Relaxed structures: P63/mmc Sc2O2S(0001) on F-43m InP(100)

10 cells of Sc2O2S(0001) on 6 of InP(100), with [1-100] along [001]; the film is strained by +0.1% and −3.7% in the plane and +1.4% along its normal. The learned potential PET-MAD placed the film on the substrate, for up to three pairs of terminations. DFT then relaxed up to 6 Å on each side of the interface, with the rest of the substrate held and the rest of the film rigid, and the same atoms of each slab alone.

The strained slab of P63/mmc Sc2O2S(0001) alone (60 O, 30 S and 60 Sc atoms), relaxed in r2SCAN+rVV10:
150
Lattice="4.162 4.162 0 -12.4861 12.4861 0 0 0 30.72" pbc="T T F"
O 1.548 2.293 6.629
O -0.949 4.79 6.629
O 2.38 5.623 6.629
O -3.447 7.288 6.629
O -0.117 8.121 6.629
O -5.944 9.785 6.629
O -2.615 10.618 6.629
O -8.441 12.283 6.63
O -5.111 13.115 6.629
O -7.609 15.612 6.629
Sc -0.385 2.859 7.223
Sc 2.945 3.692 7.222
Sc -2.883 5.356 7.223
Sc 0.447 6.188 7.223
Sc -5.379 7.854 7.222
Sc -2.05 8.686 7.222
Sc -7.876 10.351 7.223
Sc -4.546 11.184 7.223
Sc -10.374 12.848 7.222
Sc -7.044 13.681 7.222
S 0.169 0.914 9.02
S -2.328 3.411 9.02
S 1.001 4.244 9.02
S -4.825 5.908 9.02
S -1.496 6.741 9.02
S -7.322 8.406 9.02
S -3.993 9.238 9.02
S -9.82 10.903 9.02
S -6.49 11.735 9.02
S -8.987 14.232 9.02
Sc -0.38 2.862 10.827
Sc 2.95 3.694 10.827
Sc -2.877 5.359 10.827
Sc 0.453 6.192 10.827
Sc -5.374 7.856 10.827
Sc -2.044 8.689 10.827
Sc -7.871 10.354 10.827
Sc -4.541 11.186 10.827
Sc -10.368 12.851 10.827
Sc -7.038 13.683 10.827
O 1.545 2.289 11.365
O -0.952 4.786 11.365
O 2.377 5.619 11.365
O -3.449 7.283 11.365
O -0.12 8.116 11.365
O -5.947 9.781 11.365
O -2.617 10.613 11.365
O -8.444 12.278 11.365
O -5.114 13.11 11.365
O -7.612 15.608 11.365
O -0.359 2.882 13.008
O 2.971 3.715 13.008
O -2.856 5.38 13.008
O 0.474 6.212 13.008
O -5.353 7.877 13.008
O -2.024 8.709 13.008
O -7.85 10.374 13.008
O -4.521 11.207 13.008
O -10.348 12.871 13.008
O -7.018 13.704 13.008
Sc 1.566 2.309 13.551
Sc -0.931 4.806 13.551
Sc 2.398 5.639 13.551
Sc -3.428 7.304 13.551
Sc -0.099 8.136 13.551
Sc -5.926 9.801 13.551
Sc -2.596 10.633 13.551
Sc -8.423 12.298 13.551
Sc -5.093 13.13 13.551
Sc -7.59 15.628 13.551
S 0.185 0.929 15.358
S -2.312 3.426 15.358
S 1.018 4.259 15.358
S -4.809 5.923 15.358
S -1.479 6.756 15.358
S -7.306 8.421 15.358
S -3.977 9.253 15.358
S -9.803 10.918 15.358
S -6.474 11.75 15.358
S -8.971 14.248 15.358
Sc 1.564 2.308 17.166
Sc -0.933 4.805 17.166
Sc 2.396 5.638 17.166
Sc -3.43 7.303 17.166
Sc -0.101 8.135 17.166
Sc -5.928 9.8 17.166
Sc -2.598 10.632 17.166
Sc -8.425 12.297 17.166
Sc -5.095 13.13 17.166
Sc -7.592 15.627 17.166
O -0.36 2.881 17.708
O 2.97 3.714 17.708
O -2.857 5.379 17.708
O 0.473 6.211 17.708
O -5.354 7.876 17.708
O -2.024 8.708 17.708
O -7.851 10.373 17.708
O -4.522 11.205 17.708
O -10.348 12.87 17.708
O -7.019 13.703 17.708
O 1.541 2.287 19.356
O -0.956 4.784 19.356
O 2.373 5.617 19.356
O -3.454 7.281 19.356
O -0.124 8.114 19.356
O -5.951 9.778 19.356
O -2.621 10.611 19.356
O -8.448 12.276 19.356
O -5.119 13.108 19.356
O -7.616 15.605 19.356
Sc -0.383 2.859 19.89
Sc 2.947 3.692 19.89
Sc -2.88 5.356 19.89
Sc 0.449 6.189 19.89
Sc -5.377 7.854 19.89
Sc -2.048 8.686 19.89
Sc -7.875 10.351 19.89
Sc -4.545 11.183 19.89
Sc -10.372 12.848 19.89
Sc -7.042 13.68 19.89
S 0.165 0.911 21.695
S -2.332 3.408 21.695
S 0.998 4.241 21.695
S -4.829 5.905 21.695
S -1.5 6.738 21.695
S -7.326 8.403 21.695
S -3.997 9.235 21.695
S -9.823 10.9 21.695
S -6.494 11.732 21.695
S -8.991 14.229 21.695
Sc -0.386 2.861 23.492
Sc 2.944 3.694 23.492
Sc -2.883 5.359 23.492
Sc 0.447 6.191 23.492
Sc -5.38 7.856 23.492
Sc -2.051 8.688 23.492
Sc -7.878 10.353 23.492
Sc -4.548 11.185 23.492
Sc -10.375 12.85 23.492
Sc -7.045 13.683 23.492
O 1.545 2.296 24.093
O -0.953 4.793 24.093
O 2.377 5.625 24.093
O -3.45 7.29 24.093
O -0.12 8.123 24.093
O -5.947 9.787 24.093
O -2.617 10.62 24.093
O -8.444 12.285 24.093
O -5.115 13.117 24.093
O -7.612 15.614 24.093

The interface (48 In, 60 O, 48 P, 30 S and 60 Sc atoms), relaxed in r2SCAN+rVV10:
246
Lattice="4.162 4.162 0 -12.4861 12.4861 0 0 0 56" pbc="T T F"
P 0.004 6.188 6.507
P -4.158 10.35 6.507
P -8.32 14.512 6.507
In -1.606 6.25 8.33
In 1.602 6.253 8.34
In -5.768 10.412 8.33
In -2.56 10.415 8.34
In -9.93 14.574 8.33
In -6.722 14.577 8.34
P -2.086 4.17 9.741
P 2.081 4.167 9.738
P -6.248 8.332 9.741
P -2.081 8.329 9.738
P -10.41 12.494 9.741
P -6.243 12.491 9.738
In -0.003 0.025 11.237
In -0.002 4.137 11.232
In -4.165 4.187 11.237
In -8.328 8.349 11.237
In -4.164 8.3 11.232
In -8.326 12.461 11.232
P 0 2.081 12.701
P -4.162 6.243 12.701
P 0 6.243 12.701
P -8.324 10.405 12.701
P -4.162 10.405 12.701
P -8.324 14.567 12.701
In -2.081 2.081 14.172
In 2.081 2.081 14.172
In -6.243 6.243 14.172
In -2.081 6.243 14.172
In -10.405 10.405 14.172
In -6.243 10.405 14.172
P -2.081 4.162 15.644
P 2.081 4.162 15.644
P -6.243 8.324 15.644
P -2.081 8.324 15.644
P -10.405 12.486 15.644
P -6.243 12.486 15.644
In 0 0 17.115
In -4.162 4.162 17.115
In 0 4.162 17.115
In -8.324 8.324 17.115
In -4.162 8.324 17.115
In -8.324 12.486 17.115
P 0 2.081 18.587
P -4.162 6.243 18.587
P 0 6.243 18.587
P -8.324 10.405 18.587
P -4.162 10.405 18.587
P -8.324 14.567 18.587
In -2.081 2.081 20.058
In 2.081 2.081 20.058
In -6.243 6.243 20.058
In -2.081 6.243 20.058
In -10.405 10.405 20.058
In -6.243 10.405 20.058
P -2.081 4.162 21.53
P 2.081 4.162 21.53
P -6.243 8.324 21.53
P -2.081 8.324 21.53
P -10.405 12.486 21.53
P -6.243 12.486 21.53
In 0 0 23.001
In -4.162 4.162 23.001
In 0 4.162 23.001
In -8.324 8.324 23.001
In -4.162 8.324 23.001
In -8.324 12.486 23.001
P 0 2.081 24.473
P -4.162 6.243 24.473
P 0 6.243 24.473
P -8.324 10.405 24.473
P -4.162 10.405 24.473
P -8.324 14.567 24.473
In -2.059 6.308 25.937
In -6.225 6.355 25.904
In 2.054 6.208 25.95
In -10.384 10.427 25.993
In -6.277 10.418 25.96
In -10.402 14.494 25.98
P -2.119 4.187 27.393
P -6.187 8.368 27.442
P -2.062 8.44 27.361
P -6.219 12.485 27.445
P 2.162 4.125 27.502
P -10.48 12.458 27.56
In 0.001 3.586 28.63
In -4.205 4.923 28.698
In -4.103 8.933 28.888
In -4.108 11.935 28.856
In -8.292 12.567 28.956
In -8.334 15.834 29.135
P -1.012 1.798 30.189
P -3.525 6.763 30.207
P -8.738 10.086 30.189
O -0.622 2.299 31.829
O -8.119 9.909 31.823
O 2.584 3.147 31.941
O -3.13 4.657 31.93
O 0.077 5.608 31.859
O -2.261 8.404 31.931
O -4.884 10.727 31.933
O -10.722 12.35 31.88
O -7.421 13.138 31.905
O -5.839 7.5 31.98
Sc -5.029 5.567 32.323
Sc -1.867 6.299 32.274
Sc -4.257 8.757 32.411
Sc -10.201 10.423 32.393
Sc -0.112 0.307 32.523
Sc -2.721 2.867 32.511
Sc -9.331 13.717 32.519
Sc 0.724 3.802 32.572
Sc -7.621 7.874 32.617
Sc -6.719 11.309 32.576
S -3.724 6.831 34.217
S 1.224 1.789 34.291
S -1.241 4.275 34.279
S 2.096 5.128 34.278
S -0.422 7.622 34.271
S -6.255 9.35 34.318
S -2.922 10.155 34.316
S -8.768 11.788 34.275
S -5.422 12.693 34.287
S -7.916 15.112 34.278
Sc -0.145 0.433 36.113
Sc -2.649 2.946 36.084
Sc 0.674 3.76 36.102
Sc -5.127 5.426 36.055
Sc -1.792 6.265 36.057
Sc -7.614 7.924 36.11
Sc -4.29 8.77 36.085
Sc -10.127 10.425 36.104
Sc -6.801 11.253 36.108
Sc -9.303 13.746 36.099
O -0.718 2.348 36.635
O 2.614 3.185 36.624
O -3.206 4.867 36.614
O 0.126 5.682 36.627
O -5.69 7.356 36.622
O -2.372 8.185 36.618
O -8.21 9.855 36.639
O -4.877 10.697 36.637
O -10.706 12.346 36.632
O -7.378 13.184 36.627
O -0.118 0.457 38.274
O -2.616 2.954 38.274
O 0.714 3.786 38.274
O -5.113 5.451 38.274
O -1.783 6.284 38.274
O -7.61 7.948 38.274
O -4.28 8.781 38.274
O -10.107 10.446 38.274
O -6.778 11.278 38.274
O -9.275 13.775 38.274
Sc -0.691 2.381 38.817
Sc 2.639 3.213 38.817
Sc -3.188 4.878 38.817
Sc 0.141 5.71 38.817
Sc -5.685 7.375 38.817
Sc -2.356 8.208 38.817
Sc -8.183 9.873 38.817
Sc -4.853 10.705 38.817
Sc -10.68 12.37 38.817
Sc -7.35 13.202 38.817
S 1.258 1.833 40.624
S -1.239 4.33 40.624
S 2.09 5.163 40.624
S -3.736 6.827 40.624
S -0.407 7.66 40.624
S -6.233 9.325 40.624
S -2.904 10.157 40.624
S -8.731 11.822 40.624
S -5.401 12.654 40.624
S -7.898 15.152 40.624
Sc -0.693 2.38 42.432
Sc 2.637 3.212 42.432
Sc -3.19 4.877 42.432
Sc 0.139 5.709 42.432
Sc -5.687 7.374 42.432
Sc -2.358 8.207 42.432
Sc -8.185 9.871 42.432
Sc -4.855 10.704 42.432
Sc -10.682 12.369 42.432
Sc -7.352 13.201 42.432
O -0.119 0.456 42.974
O -2.617 2.953 42.974
O 0.713 3.785 42.974
O -5.114 5.45 42.974
O -1.784 6.283 42.974
O -7.611 7.947 42.974
O -4.281 8.78 42.974
O -10.108 10.445 42.974
O -6.779 11.277 42.974
O -9.276 13.774 42.974
O -0.716 2.359 44.622
O 2.613 3.191 44.622
O -3.213 4.856 44.622
O 0.116 5.688 44.622
O -5.711 7.353 44.622
O -2.381 8.185 44.622
O -8.208 9.85 44.622
O -4.878 10.683 44.622
O -10.705 12.347 44.622
O -7.376 13.18 44.622
Sc -0.143 0.433 45.156
Sc -2.64 2.931 45.156
Sc 0.69 3.763 45.156
Sc -5.137 5.428 45.156
Sc -1.808 6.26 45.156
Sc -7.634 7.925 45.156
Sc -4.305 8.758 45.156
Sc -10.132 10.422 45.156
Sc -6.802 11.255 45.156
Sc -9.299 13.752 45.156
S 1.238 1.815 46.96
S -1.259 4.312 46.96
S 2.07 5.145 46.96
S -3.756 6.809 46.96
S -0.427 7.642 46.96
S -6.254 9.307 46.96
S -2.924 10.139 46.96
S -8.751 11.804 46.96
S -5.421 12.636 46.96
S -7.918 15.134 46.96
Sc -0.146 0.436 48.757
Sc -2.643 2.933 48.757
Sc 0.687 3.765 48.757
Sc -5.14 5.43 48.757
Sc -1.81 6.263 48.757
Sc -7.637 7.927 48.757
Sc -4.308 8.76 48.757
Sc -10.134 10.425 48.757
Sc -6.805 11.257 48.757
Sc -9.302 13.754 48.757
O -0.712 2.367 49.359
O 2.617 3.2 49.359
O -3.21 4.864 49.359
O 0.12 5.697 49.359
O -5.707 7.362 49.359
O -2.377 8.194 49.359
O -8.204 9.859 49.359
O -4.874 10.691 49.359
O -10.701 12.356 49.359
O -7.372 13.189 49.359
